Relaxed point defects in Sc3CS2 (Immm)

Each is one defect in a periodic cell, named by the atoms that it adds and removes. Nearby atoms may have rearranged, and its site needn't be the most stable one. Unless it was free, the lattice is the bulk crystal's, which may come from another functional.

One interstitial He atom (C8HeS16Sc24), relaxed in r2SCAN with the lattice free:
49
Lattice="6.9849 5.0688 0.0004 0 5.0679 -11.0296 0 20.2733 -22.0583" pbc="T T T"
Sc 5.24 27.864 -31.605
S 1.734 25.344 -31.196
S 6.984 27.883 -29.485
Sc 3.476 25.361 -29.099
Sc 1.753 22.805 -27.571
C 5.24 25.324 -27.569
Sc 0.01 20.272 -26.053
S 3.498 22.804 -25.679
S 1.762 20.266 -23.984
Sc 5.24 22.799 -23.601
C 0.001 17.733 -22.081
Sc 0.015 20.256 -22.106
Sc 3.494 20.264 -22.068
C 3.494 22.802 -22.081
Sc 1.743 17.738 -20.567
Sc 5.24 17.74 -20.598
S 1.76 15.208 -20.167
S 5.24 20.266 -20.16
S 0.038 12.705 -18.457
S 3.457 17.774 -18.456
He 5.24 16.245 -18.253
Sc 0.019 15.224 -18.07
Sc 3.434 15.179 -18.027
C 1.757 15.199 -16.558
Sc 1.742 12.668 -16.542
Sc 5.24 17.952 -16.523
C 5.24 15.009 -16.429
Sc 3.527 15.184 -15.016
Sc 6.952 15.184 -15.016
S 3.481 12.653 -14.634
S 6.982 17.737 -14.65
S 1.733 10.129 -12.955
S 5.24 15.2 -12.93
Sc 1.745 12.663 -12.562
Sc 5.24 12.668 -12.573
C 0.004 7.604 -11.051
Sc 3.48 10.119 -11.077
C 3.49 12.673 -11.051
Sc 0.001 10.127 -11.038
Sc 1.752 7.602 -9.537
S 5.24 10.104 -9.259
S 3.496 7.609 -7.427
Sc 0.061 5.042 -6.997
C 1.738 5.062 -5.529
Sc 5.24 7.62 -5.5
Sc 3.485 5.068 -3.994
S 0.014 2.517 -3.605
S 5.24 5.064 -1.926
Sc 1.75 2.526 -1.533
